Relaxed structures from a DFT study of Sb on Pt's site at the intrinsic stacking fault on (111) in Pt (Fm-3m)

They can include metastable forms and reference structures, such as a clean host or a free molecule. Learned potentials proposed many of the starting structures, and made any amorphous part.

A guest at one site (Pt131Sb), relaxed in r2SCAN:
132
Lattice="8.3613 -4.8274 0 0 9.6548 0 0 0 25.1164" pbc="T T T"
Pt 5.575 -3.218 2.231
Pt 1.394 -0.803 2.236
Pt 4.179 -0.803 2.233
Pt 6.968 -0.805 2.231
Pt 0.001 1.609 2.236
Pt 2.786 1.609 2.236
Pt 5.574 1.609 2.231
Pt 1.394 4.021 2.233
Pt 4.18 4.022 2.231
Pt 6.97 4.024 2.233
Pt 0 6.437 2.231
Pt 2.787 6.437 2.231
Pt 6.97 -4.02 4.51
Pt 5.565 -1.604 4.499
Pt 8.359 -1.612 4.51
Pt 1.394 0.805 4.519
Pt 4.179 0.808 4.51
Pt 6.968 0.805 4.504
Pt 2.789 3.215 4.51
Pt 5.583 3.224 4.499
Pt 1.394 5.621 4.499
Pt 4.181 5.632 4.504
Pt 0.004 8.046 4.51
Pt 2.783 8.046 4.51
Pt 6.96 -2.409 6.768
Pt 0.001 0 6.791
Pt 2.786 0 6.791
Pt 5.573 0.002 6.776
Pt 8.36 -0.002 6.776
Pt 1.394 2.413 6.791
Pt 4.189 2.418 6.768
Pt 6.97 2.414 6.776
Pt 2.788 4.825 6.776
Pt 5.576 4.829 6.776
Pt 1.394 7.232 6.768
Pt 4.178 7.241 6.776
Pt 4.191 -0.811 9.047
Pt 6.972 -0.805 9.043
Pt 5.572 1.605 9.043
Pt 8.359 1.613 9.043
Pt 1.394 4.035 9.047
Pt 4.176 4.023 9.043
Pt 6.957 4.017 9.047
Pt 2.789 6.441 9.043
Pt 5.577 6.433 9.043
Pt 8.358 -3.216 9.062
Pt 2.79 1.611 9.062
Pt 1.394 8.847 9.062
Pt 5.585 -1.615 11.348
Pt 6.968 0.805 11.346
Pt 5.563 3.212 11.348
Pt 1.394 5.645 11.348
Pt 4.181 5.632 11.346
Pt 2.801 -1.618 11.356
Sb 1.394 0.805 11.401
Pt 4.195 0.797 11.356
Pt 0 3.234 11.356
Pt 2.788 3.234 11.356
Pt 8.348 3.21 11.356
Pt 6.954 5.624 11.356
Pt 5.558 -3.207 13.69
Pt 8.333 -3.202 13.697
Pt 4.171 -0.799 13.691
Pt 6.95 -0.796 13.69
Pt 2.815 1.625 13.697
Pt 5.59 1.62 13.69
Pt 1.394 4.011 13.691
Pt 4.198 4.031 13.69
Pt 6.978 4.029 13.691
Pt 0.002 6.417 13.69
Pt 2.785 6.417 13.69
Pt 1.394 8.818 13.697
Pt 2.792 -1.608 15.997
Pt 5.579 -1.612 15.993
Pt 1.394 0.805 15.99
Pt 4.183 0.8 15.997
Pt 6.968 0.805 15.994
Pt 0.003 3.222 15.997
Pt 2.784 3.222 15.997
Pt 5.57 3.216 15.993
Pt 8.356 3.219 15.997
Pt 1.394 5.637 15.993
Pt 4.181 5.632 15.994
Pt 6.966 5.627 15.997
Pt 4.185 -2.415 18.261
Pt 6.971 -2.416 18.26
Pt 0 0 18.26
Pt 2.787 0 18.26
Pt 5.577 -0.003 18.261
Pt 1.394 2.414 18.26
Pt 4.177 2.412 18.26
Pt 6.964 2.413 18.261
Pt 0.001 4.831 18.261
Pt 2.786 4.831 18.261
Pt 5.571 4.824 18.261
Pt 1.394 7.245 18.26
Pt 5.576 -3.219 20.529
Pt 1.394 -0.804 20.529
Pt 4.182 -0.805 20.53
Pt 6.97 -0.805 20.529
Pt 0 1.609 20.529
Pt 2.787 1.609 20.529
Pt 5.573 1.608 20.529
Pt 1.394 4.024 20.53
Pt 4.179 4.022 20.529
Pt 6.967 4.022 20.53
Pt 0 6.439 20.529
Pt 2.787 6.439 20.529
Pt 6.969 -4.023 22.804
Pt 2.787 -1.608 22.804
Pt 5.575 -1.61 22.802
Pt 1.394 0.805 22.804
Pt 4.18 0.804 22.804
Pt 6.968 0.805 22.801
Pt 0.001 3.218 22.804
Pt 2.786 3.218 22.804
Pt 5.574 3.218 22.802
Pt 1.394 5.633 22.802
Pt 4.181 5.632 22.801
Pt 0 8.047 22.804
Pt 4.181 -2.414 25.075
Pt 6.968 -2.414 25.077
Pt 0 0 25.079
Pt 2.787 0 25.079
Pt 5.574 0 25.075
Pt 1.394 2.414 25.079
Pt 4.181 2.414 25.077
Pt 6.968 2.413 25.075
Pt 0 4.828 25.075
Pt 2.787 4.828 25.075
Pt 5.574 4.828 25.075
Pt 1.394 7.241 25.077

A guest at one site (Pt131Sb), relaxed in r2SCAN:
132
Lattice="8.3613 -4.8274 0 0 9.6548 0 0 0 25.1164" pbc="T T T"
Pt 5.574 -3.218 2.227
Pt 1.397 -0.805 2.231
Pt 4.177 -0.805 2.231
Pt 6.96 -0.8 2.221
Pt 0.001 1.612 2.231
Pt 2.787 1.609 2.241
Pt 5.573 1.612 2.231
Pt 1.392 4.02 2.231
Pt 4.182 4.02 2.231
Pt 6.976 4.027 2.221
Pt 0 6.437 2.227
Pt 2.787 6.427 2.221
Pt 6.968 -4.021 4.503
Pt 5.573 -1.61 4.503
Pt 8.351 -1.603 4.496
Pt 1.393 0.804 4.515
Pt 4.182 0.804 4.515
Pt 6.968 0.806 4.503
Pt 2.787 3.219 4.515
Pt 5.585 3.224 4.496
Pt 1.392 5.631 4.503
Pt 4.182 5.631 4.503
Pt 0.001 8.045 4.503
Pt 2.787 8.034 4.496
Pt 4.183 -2.407 6.777
Pt 6.973 -2.42 6.777
Pt 2.787 0.001 6.785
Pt 5.585 -0.006 6.777
Pt 1.394 2.413 6.785
Pt 4.18 2.413 6.785
Pt 6.963 2.408 6.777
Pt 0.008 4.826 6.777
Pt 2.787 4.84 6.777
Pt 5.567 4.826 6.777
Pt 8.35 4.821 6.777
Pt 1.391 7.248 6.777
Pt 5.574 -3.218 9.047
Pt 6.973 -0.807 9.048
Pt 6.963 4.02 9.048
Pt 0 6.437 9.047
Pt 2.787 6.442 9.048
Pt 8.353 -3.221 9.055
Pt 4.187 -0.81 9.055
Sb 2.787 1.609 9.117
Pt 5.582 1.607 9.055
Pt 1.392 4.031 9.055
Pt 4.182 4.031 9.055
Pt 1.387 8.845 9.055
Pt 2.787 -1.603 11.365
Pt 5.587 -1.617 11.357
Pt 1.365 0.788 11.38
Pt 4.209 0.788 11.38
Pt 6.981 0.798 11.357
Pt 0.005 3.215 11.365
Pt 5.569 3.215 11.365
Pt 8.349 3.21 11.357
Pt 2.787 3.251 11.38
Pt 1.393 5.647 11.357
Pt 4.181 5.647 11.357
Pt 6.954 5.625 11.357
Pt 5.574 -3.218 13.691
Pt 8.358 -3.209 13.702
Pt 4.175 -0.812 13.702
Pt 6.955 -0.797 13.694
Pt 2.787 1.609 13.695
Pt 5.578 1.618 13.702
Pt 1.384 4.021 13.702
Pt 4.19 4.021 13.702
Pt 6.98 4.03 13.694
Pt 0 6.437 13.691
Pt 2.787 6.422 13.694
Pt 1.4 8.843 13.702
Pt 6.969 -4.02 15.992
Pt 5.571 -1.609 15.992
Pt 8.356 -1.606 15.997
Pt 1.395 0.805 15.992
Pt 4.18 0.805 15.992
Pt 6.966 0.807 15.992
Pt 2.787 3.217 15.992
Pt 5.579 3.221 15.997
Pt 1.392 5.63 15.992
Pt 4.182 5.63 15.992
Pt 0.003 8.046 15.992
Pt 2.787 8.04 15.997
Pt 4.181 -2.414 18.256
Pt 6.968 -2.414 18.256
Pt 0 0 18.257
Pt 2.787 0.001 18.256
Pt 5.574 0 18.257
Pt 1.394 2.413 18.256
Pt 4.18 2.413 18.256
Pt 6.968 2.414 18.256
Pt 0 4.827 18.256
Pt 2.787 4.827 18.257
Pt 5.574 4.827 18.256
Pt 1.394 7.241 18.256
Pt 5.574 -3.218 20.522
Pt 1.393 -0.803 20.527
Pt 4.181 -0.803 20.527
Pt 6.97 -0.806 20.524
Pt 0.001 1.608 20.527
Pt 2.787 1.609 20.527
Pt 5.573 1.608 20.527
Pt 1.395 4.023 20.527
Pt 4.179 4.023 20.527
Pt 6.966 4.022 20.524
Pt 0 6.437 20.522
Pt 2.787 6.439 20.524
Pt 2.787 -1.608 22.799
Pt 5.575 -1.609 22.797
Pt 1.393 0.804 22.803
Pt 4.181 0.804 22.803
Pt 6.969 0.804 22.797
Pt 0.001 3.218 22.799
Pt 2.787 3.219 22.803
Pt 5.573 3.218 22.799
Pt 8.36 3.218 22.797
Pt 1.394 5.633 22.797
Pt 4.18 5.633 22.797
Pt 6.967 5.631 22.797
Pt 4.181 -2.413 25.07
Pt 6.968 -2.415 25.07
Pt 0.001 0 25.073
Pt 2.787 0.001 25.076
Pt 5.574 0 25.073
Pt 1.394 2.413 25.076
Pt 4.18 2.413 25.076
Pt 6.967 2.413 25.07
Pt 0.001 4.827 25.07
Pt 2.787 4.827 25.073
Pt 5.573 4.827 25.07
Pt 1.393 7.242 25.07

A guest at one site (Pt131Sb), relaxed in r2SCAN:
132
Lattice="8.3613 -4.8274 0 0 9.6548 0 0 0 25.1164" pbc="T T T"
Pt 5.562 -3.211 2.22
Pt 1.395 -0.805 2.233
Pt 4.18 -0.802 2.227
Pt 6.966 -0.806 2.227
Pt 0 1.611 2.233
Pt 2.799 1.616 2.22
Pt 5.577 1.608 2.227
Pt 1.395 4.021 2.227
Pt 4.181 4.025 2.227
Pt 6.966 4.022 2.233
Pt 0 6.422 2.22
Pt 2.785 6.436 2.227
Pt 6.963 -4.02 4.504
Pt 2.798 -1.616 4.506
Pt 5.579 -1.608 4.509
Pt 1.398 0.807 4.504
Pt 4.179 0.8 4.509
Pt 6.965 0.808 4.509
Pt 0 3.231 4.506
Pt 2.782 3.219 4.509
Pt 5.563 3.212 4.506
Pt 1.397 5.636 4.509
Pt 4.182 5.627 4.509
Pt 0 8.04 4.504
Pt 4.18 -2.413 6.788
Pt 6.964 -2.408 6.788
Sb 0 0 6.794
Pt 2.794 0 6.788
Pt 5.574 0 6.789
Pt 1.397 2.419 6.788
Pt 4.181 2.414 6.788
Pt 6.965 2.408 6.788
Pt 0 4.827 6.788
Pt 2.787 4.827 6.789
Pt 5.567 4.828 6.788
Pt 1.397 7.235 6.788
Pt 5.562 -3.211 9.066
Pt 1.399 -0.808 9.068
Pt 4.179 -0.8 9.063
Pt 6.965 -0.808 9.063
Pt 0 1.616 9.068
Pt 2.799 1.616 9.066
Pt 5.579 1.608 9.063
Pt 1.397 4.019 9.063
Pt 4.182 4.027 9.063
Pt 6.962 4.019 9.068
Pt 0 6.423 9.066
Pt 2.783 6.435 9.063
Pt 6.969 -4.024 11.358
Pt 2.81 -1.623 11.375
Pt 5.586 -1.61 11.368
Pt 1.392 0.804 11.358
Pt 4.174 0.794 11.368
Pt 6.962 0.816 11.368
Pt 0 3.245 11.375
Pt 2.775 3.217 11.368
Pt 5.551 3.205 11.375
Pt 1.399 5.643 11.368
Pt 4.187 5.622 11.368
Pt 0 8.047 11.358
Pt 5.575 -3.219 13.692
Pt 1.393 -0.804 13.686
Pt 4.182 -0.805 13.7
Pt 6.967 -0.803 13.7
Pt 0 1.609 13.686
Pt 2.787 1.609 13.692
Pt 5.573 1.608 13.7
Pt 1.394 4.024 13.7
Pt 4.179 4.023 13.7
Pt 6.968 4.023 13.686
Pt 0 6.437 13.692
Pt 2.788 6.435 13.7
Pt 6.968 -4.023 15.986
Pt 2.784 -1.607 15.99
Pt 5.572 -1.609 15.992
Pt 1.394 0.805 15.986
Pt 4.181 0.806 15.992
Pt 6.969 0.803 15.992
Pt 0 3.214 15.99
Pt 2.789 3.218 15.992
Pt 5.578 3.22 15.99
Pt 1.392 5.631 15.992
Pt 4.18 5.634 15.992
Pt 0 8.046 15.986
Pt 4.181 -2.414 18.253
Pt 6.968 -2.415 18.253
Pt 0 0 18.25
Pt 2.786 0 18.253
Pt 5.574 0 18.253
Pt 1.393 2.413 18.253
Pt 4.181 2.414 18.253
Pt 6.968 2.415 18.253
Pt 0 4.827 18.253
Pt 2.787 4.827 18.253
Pt 5.575 4.828 18.253
Pt 1.393 7.242 18.253
Pt 5.574 -3.218 20.521
Pt 1.393 -0.804 20.524
Pt 4.18 -0.805 20.521
Pt 6.968 -0.805 20.521
Pt 0 1.609 20.524
Pt 2.787 1.609 20.521
Pt 5.574 1.609 20.521
Pt 1.393 4.023 20.521
Pt 4.181 4.023 20.521
Pt 6.968 4.023 20.524
Pt 0 6.436 20.521
Pt 2.787 6.437 20.521
Pt 6.968 -4.023 22.797
Pt 2.786 -1.609 22.796
Pt 5.575 -1.609 22.794
Pt 1.393 0.804 22.797
Pt 4.18 0.804 22.794
Pt 6.967 0.805 22.794
Pt 0 3.217 22.796
Pt 2.786 3.218 22.794
Pt 5.575 3.219 22.796
Pt 1.394 5.632 22.794
Pt 4.181 5.631 22.794
Pt 0 8.046 22.797
Pt 4.172 -2.409 25.062
Pt 6.965 -2.416 25.07
Pt 0 0 25.077
Pt 2.786 0.004 25.07
Pt 5.574 0 25.068
Pt 1.396 2.411 25.07
Pt 4.189 2.419 25.062
Pt 6.971 2.413 25.07
Pt 0 4.817 25.062
Pt 2.787 4.827 25.068
Pt 5.575 4.831 25.07
Pt 1.39 7.24 25.07

A guest at one site (Pt131Sb), relaxed in r2SCAN:
132
Lattice="8.3613 -4.8274 0 0 9.6548 0 0 0 25.1164" pbc="T T T"
Pt 5.574 -3.218 2.239
Pt 8.354 -3.218 2.238
Pt 4.185 -0.811 2.238
Pt 6.968 -0.805 2.238
Sb 2.787 1.609 2.238
Pt 5.582 1.609 2.238
Pt 1.39 4.029 2.238
Pt 4.184 4.029 2.238
Pt 6.968 4.023 2.238
Pt 0 6.437 2.239
Pt 2.787 6.437 2.238
Pt 1.39 8.844 2.238
Pt 6.97 -4.018 4.523
Pt 5.569 -1.61 4.523
Pt 8.349 -1.602 4.527
Pt 1.388 0.802 4.527
Pt 4.186 0.802 4.527
Pt 6.965 0.81 4.523
Pt 2.787 3.224 4.527
Pt 5.586 3.225 4.527
Pt 1.39 5.627 4.523
Pt 4.184 5.627 4.523
Pt 0.006 8.045 4.523
Pt 2.787 8.032 4.527
Pt 4.182 -2.413 6.8
Pt 6.968 -2.416 6.8
Pt 2.787 -0.001 6.795
Pt 5.585 -0.006 6.807
Pt 1.392 2.414 6.795
Pt 4.182 2.414 6.795
Pt 6.968 2.412 6.8
Pt 0.002 4.828 6.8
Pt 2.787 4.839 6.807
Pt 5.573 4.828 6.8
Pt 8.351 4.821 6.807
Pt 1.392 7.242 6.8
Pt 5.574 -3.218 9.065
Pt 1.39 -0.802 9.064
Pt 4.184 -0.802 9.064
Pt 6.978 -0.81 9.071
Pt 0.001 1.605 9.064
Pt 2.787 1.609 9.06
Pt 5.573 1.605 9.064
Pt 1.398 4.024 9.064
Pt 4.176 4.024 9.064
Pt 6.958 4.017 9.071
Pt 0 6.437 9.065
Pt 2.787 6.448 9.071
Pt 2.787 -1.607 11.361
Pt 5.576 -1.61 11.361
Pt 1.393 0.804 11.361
Pt 4.181 0.804 11.361
Pt 6.969 0.803 11.361
Pt 0.002 3.217 11.361
Pt 2.787 3.219 11.361
Pt 5.572 3.217 11.361
Pt 8.359 3.218 11.361
Pt 1.394 5.634 11.361
Pt 4.18 5.634 11.361
Pt 6.966 5.631 11.361
Pt 5.574 -3.218 13.687
Pt 1.395 -0.805 13.687
Pt 4.179 -0.805 13.687
Pt 6.965 -0.803 13.687
Pt 0.001 1.611 13.687
Pt 2.787 1.609 13.688
Pt 5.574 1.611 13.687
Pt 1.392 4.022 13.687
Pt 4.182 4.022 13.687
Pt 6.97 4.024 13.687
Pt 0 6.437 13.687
Pt 2.787 6.434 13.687
Pt 6.969 -4.022 15.981
Pt 5.573 -1.609 15.981
Pt 8.36 -1.609 15.982
Pt 1.394 0.805 15.985
Pt 4.18 0.805 15.985
Pt 6.967 0.805 15.981
Pt 2.787 3.218 15.985
Pt 5.575 3.219 15.982
Pt 1.393 5.631 15.981
Pt 4.181 5.631 15.981
Pt 0.001 8.046 15.981
Pt 2.787 8.044 15.982
Pt 4.181 -2.413 18.244
Pt 6.968 -2.414 18.244
Pt 0.001 0.001 18.245
Pt 2.787 0 18.248
Pt 5.573 0.001 18.245
Pt 1.394 2.414 18.248
Pt 4.18 2.414 18.248
Pt 6.967 2.413 18.244
Pt 0.001 4.827 18.244
Pt 2.787 4.826 18.245
Pt 5.574 4.827 18.244
Pt 1.393 7.242 18.244
Pt 5.574 -3.218 20.514
Pt 1.397 -0.805 20.516
Pt 4.178 -0.805 20.516
Pt 6.96 -0.8 20.507
Pt 0.001 1.612 20.516
Pt 2.787 1.609 20.523
Pt 5.573 1.612 20.516
Pt 1.392 4.02 20.516
Pt 4.183 4.02 20.516
Pt 6.976 4.028 20.507
Pt 0 6.437 20.514
Pt 2.787 6.427 20.507
Pt 6.968 -4.021 22.79
Pt 5.572 -1.61 22.79
Pt 8.351 -1.603 22.782
Pt 1.392 0.804 22.796
Pt 4.182 0.804 22.796
Pt 6.968 0.806 22.79
Pt 2.787 3.22 22.796
Pt 5.585 3.224 22.782
Pt 1.392 5.631 22.79
Pt 4.182 5.631 22.79
Pt 0.002 8.045 22.79
Pt 2.787 8.034 22.782
Pt 4.184 -2.41 25.07
Pt 6.969 -2.418 25.07
Pt 2.787 -0.007 25.067
Pt 5.586 -0.007 25.068
Pt 1.388 2.417 25.067
Pt 4.187 2.417 25.067
Pt 6.966 2.409 25.07
Pt 0.005 4.828 25.07
Pt 2.787 4.841 25.068
Pt 5.569 4.828 25.07
Pt 8.35 4.821 25.068
Pt 1.39 7.245 25.07

A guest at one site (Pt131Sb), relaxed in r2SCAN:
132
Lattice="8.3613 -4.8274 0 0 9.6548 0 0 0 25.1164" pbc="T T T"
Pt 5.563 -3.212 2.249
Pt 4.179 -0.8 2.246
Pt 6.964 -0.809 2.246
Pt 2.799 1.616 2.249
Pt 5.579 1.608 2.246
Pt 1.397 4.019 2.246
Pt 4.182 4.028 2.246
Pt 0 6.423 2.249
Pt 2.782 6.436 2.246
Pt 1.399 -0.808 2.25
Pt 0 1.615 2.25
Pt 6.962 4.02 2.25
Pt 6.966 -4.022 4.522
Pt 2.797 -1.615 4.535
Pt 5.575 -1.608 4.528
Pt 1.395 0.806 4.522
Pt 4.181 0.803 4.528
Pt 6.967 0.805 4.528
Pt 0 3.23 4.535
Pt 2.786 3.219 4.528
Pt 5.564 3.212 4.535
Pt 1.395 5.633 4.528
Pt 4.181 5.631 4.528
Pt 0 8.044 4.522
Pt 4.189 -2.419 6.805
Pt 6.971 -2.413 6.796
Pt 0 0 6.79
Pt 2.786 -0.003 6.796
Pt 5.574 0 6.799
Pt 1.39 2.414 6.796
Pt 4.172 2.409 6.805
Pt 6.965 2.416 6.796
Pt 0 4.837 6.805
Pt 2.787 4.827 6.799
Pt 5.575 4.824 6.796
Pt 1.396 7.244 6.796
Pt 5.577 -3.22 9.062
Pt 1.393 -0.805 9.06
Pt 4.181 -0.805 9.062
Pt 6.968 -0.804 9.062
Pt 0 1.609 9.06
Pt 2.785 1.608 9.062
Pt 5.574 1.609 9.062
Pt 1.393 4.023 9.062
Pt 4.181 4.023 9.062
Pt 6.968 4.023 9.06
Pt 0 6.439 9.062
Pt 2.787 6.437 9.062
Pt 6.968 -4.023 11.356
Pt 2.789 -1.61 11.358
Pt 5.575 -1.609 11.357
Pt 1.393 0.804 11.356
Pt 4.18 0.804 11.357
Pt 6.967 0.805 11.357
Pt 0 3.22 11.358
Pt 2.786 3.218 11.357
Pt 5.573 3.217 11.358
Pt 1.394 5.633 11.357
Pt 4.181 5.631 11.357
Pt 0 8.046 11.356
Pt 5.573 -3.217 13.682
Pt 1.393 -0.804 13.684
Pt 4.18 -0.804 13.683
Pt 6.967 -0.805 13.683
Pt 0 1.609 13.684
Pt 2.789 1.61 13.682
Pt 5.575 1.609 13.683
Pt 1.394 4.022 13.683
Pt 4.181 4.024 13.683
Pt 6.968 4.023 13.684
Pt 0 6.435 13.682
Pt 2.786 6.436 13.683
Pt 6.968 -4.023 15.98
Pt 2.785 -1.608 15.978
Pt 5.574 -1.609 15.978
Pt 1.393 0.805 15.98
Pt 4.181 0.805 15.978
Pt 6.968 0.804 15.978
Pt 0 3.215 15.978
Pt 2.787 3.218 15.978
Pt 5.577 3.22 15.978
Pt 1.393 5.632 15.978
Pt 4.181 5.632 15.978
Pt 0 8.046 15.98
Pt 4.172 -2.409 18.234
Pt 6.965 -2.416 18.243
Pt 0 0 18.25
Pt 2.786 0.003 18.243
Pt 5.574 0 18.241
Pt 1.396 2.411 18.243
Pt 4.189 2.419 18.234
Pt 6.971 2.413 18.243
Pt 0 4.818 18.234
Pt 2.787 4.827 18.241
Pt 5.575 4.831 18.243
Pt 1.39 7.24 18.243
Pt 5.564 -3.212 20.505
Pt 1.395 -0.806 20.518
Pt 4.181 -0.803 20.512
Pt 6.967 -0.805 20.512
Pt 0 1.611 20.518
Pt 2.797 1.615 20.505
Pt 5.575 1.608 20.512
Pt 1.395 4.022 20.512
Pt 4.181 4.024 20.512
Pt 6.966 4.022 20.518
Pt 0 6.425 20.505
Pt 2.786 6.436 20.512
Pt 6.962 -4.02 22.79
Pt 2.799 -1.616 22.791
Pt 5.579 -1.608 22.794
Pt 1.399 0.808 22.79
Pt 4.179 0.8 22.794
Pt 6.964 0.809 22.794
Pt 0 3.232 22.791
Pt 2.782 3.219 22.794
Pt 5.563 3.212 22.791
Pt 1.397 5.636 22.794
Pt 4.182 5.627 22.794
Pt 0 8.039 22.79
Pt 4.181 -2.414 25.078
Pt 6.964 -2.407 25.078
Sb 0 0 25.078
Pt 2.795 0 25.078
Pt 5.574 0 25.078
Pt 1.397 2.42 25.078
Pt 4.181 2.414 25.078
Pt 6.964 2.407 25.078
Pt 0 4.827 25.078
Pt 2.787 4.827 25.078
Pt 5.567 4.827 25.078
Pt 1.397 7.235 25.078
